Relaxed crystal structures

MgAl2B6 (P6/mmm), relaxed in r2SCAN:
{"group": "P6/mmm", "cell": {"a": 5.238, "c": 3.291}, "sites": [["Mg", "1a", 0, 0, 0], ["Al", "2c", "1/3", "2/3", 0], ["B", "6k", 0.3355, 0, 0.5]]}

Be5Al3B4 (I-42m), relaxed in r2SCAN:
{"group": "I-42m", "cell": {"a": 4.879, "c": 9.718}, "sites": [["Be", "2a", 0, 0, 0], ["Al", "2b", 0, 0, 0.5], ["Al", "4d", 0, 0.5, 0.25], ["Be", "4c", 0, 0.5, 0], ["Be", "4e", 0, 0, 0.2398], ["B", "8i", 0.2429, 0.2429, 0.1215]]}

Mg2AlB6 (P6/mmm), relaxed in r2SCAN:
{"group": "P6/mmm", "cell": {"a": 5.289, "c": 3.363}, "sites": [["Al", "1a", 0, 0, 0], ["Mg", "2c", "1/3", "2/3", 0], ["B", "6k", 0.33, 0, 0.5]]}

LiMg2Al2B10 (P6/mmm), relaxed in r2SCAN:
{"group": "P6/mmm", "cell": {"a": 3.022, "c": 16.961}, "sites": [["Li", "1a", 0, 0, 0], ["Al", "2e", 0, 0, 0.1969], ["Mg", "2e", 0, 0, 0.3968], ["B", "4h", "1/3", "2/3", 0.1064], ["B", "4h", "1/3", "2/3", 0.2911], ["B", "2d", "1/3", "2/3", 0.5]]}

Mg2AlB6 (P6/mmm), relaxed in r2SCAN:
{"group": "P6/mmm", "cell": {"a": 3.042, "c": 20.482}, "sites": [["Mg", "1a", 0, 0, 0], ["Al", "2e", 0, 0, 0.1645], ["Mg", "2e", 0, 0, 0.33], ["Mg", "1b", 0, 0, 0.5], ["B", "4h", "1/3", "2/3", 0.0875], ["B", "4h", "1/3", "2/3", 0.2409], ["B", "4h", "1/3", "2/3", 0.4142]]}

Mg2AlB6 (P6/mmm), relaxed in r2SCAN:
{"group": "P6/mmm", "cell": {"a": 5.28, "c": 6.775}, "sites": [["Mg", "1a", 0, 0, 0], ["Al", "2c", "1/3", "2/3", 0], ["Mg", "1b", 0, 0, 0.5], ["Mg", "2d", "1/3", "2/3", 0.5], ["B", "12n", 0.335, 0, 0.238]]}
